Relaxed point defects in AgRhTe4 (P2/m)

Each is one defect in a periodic cell, named by the atoms that it adds and removes. Nearby atoms may have rearranged, and its site needn't be the most stable one. Unless it was free, the lattice is the bulk crystal's, which may come from another functional.

One Ag vacancy (Ag7Rh8Te32), relaxed in r2SCAN+rVV10:
47
Lattice="0.0777 8.1377 7.4039 10.3721 0 -7.2914 -20.7442 16.2753 14.5829" pbc="T T T"
Rh 5.186 2.053 -3.646
Te 6.664 4.088 -2.718
Te 3.987 2.04 -1.287
Te 3.956 6.097 -1.288
Te 9.432 6.302 -0.947
Ag 0 4.168 0
Ag 5.225 4.069 0.056
Te 1.241 6.138 1.452
Te -1.433 4.171 2.849
Te -1.376 8.138 2.945
Te 3.809 8.138 2.854
Rh -5.186 6.112 3.646
Rh -5.186 10.163 3.646
Rh 0.11 6.13 3.865
Rh 0.11 10.146 3.865
Te -3.705 8.138 4.589
Te -3.708 12.187 4.574
Te 1.511 12.309 4.555
Te 1.643 8.138 4.683
Te -6.416 10.178 6.003
Te -6.385 14.235 6.005
Te -1.163 14.276 5.952
Te -0.94 9.974 6.344
Ag -10.372 8.138 7.291
Ag -5.156 8.138 7.347
Ag -10.372 12.107 7.291
Ag -5.147 12.206 7.348
Ag -5.138 16.275 7.349
Te -9.355 14.439 8.351
Te -9.131 10.137 8.743
Te -3.91 10.178 8.691
Te -3.878 14.235 8.692
Te -11.937 16.275 10.012
Te -11.805 12.104 10.14
Te -6.586 12.226 10.122
Te -6.589 16.275 10.106
Rh -10.405 14.267 10.831
Rh -10.405 18.283 10.831
Rh -15.558 14.222 10.937
Te -14.104 16.275 11.841
Te -8.918 16.275 11.75
Te -8.861 20.242 11.847
Te -11.535 18.275 13.244
Te -19.727 18.111 15.643
Te -14.251 18.316 15.983
Te -14.282 22.373 15.982
Te -16.958 20.325 17.413
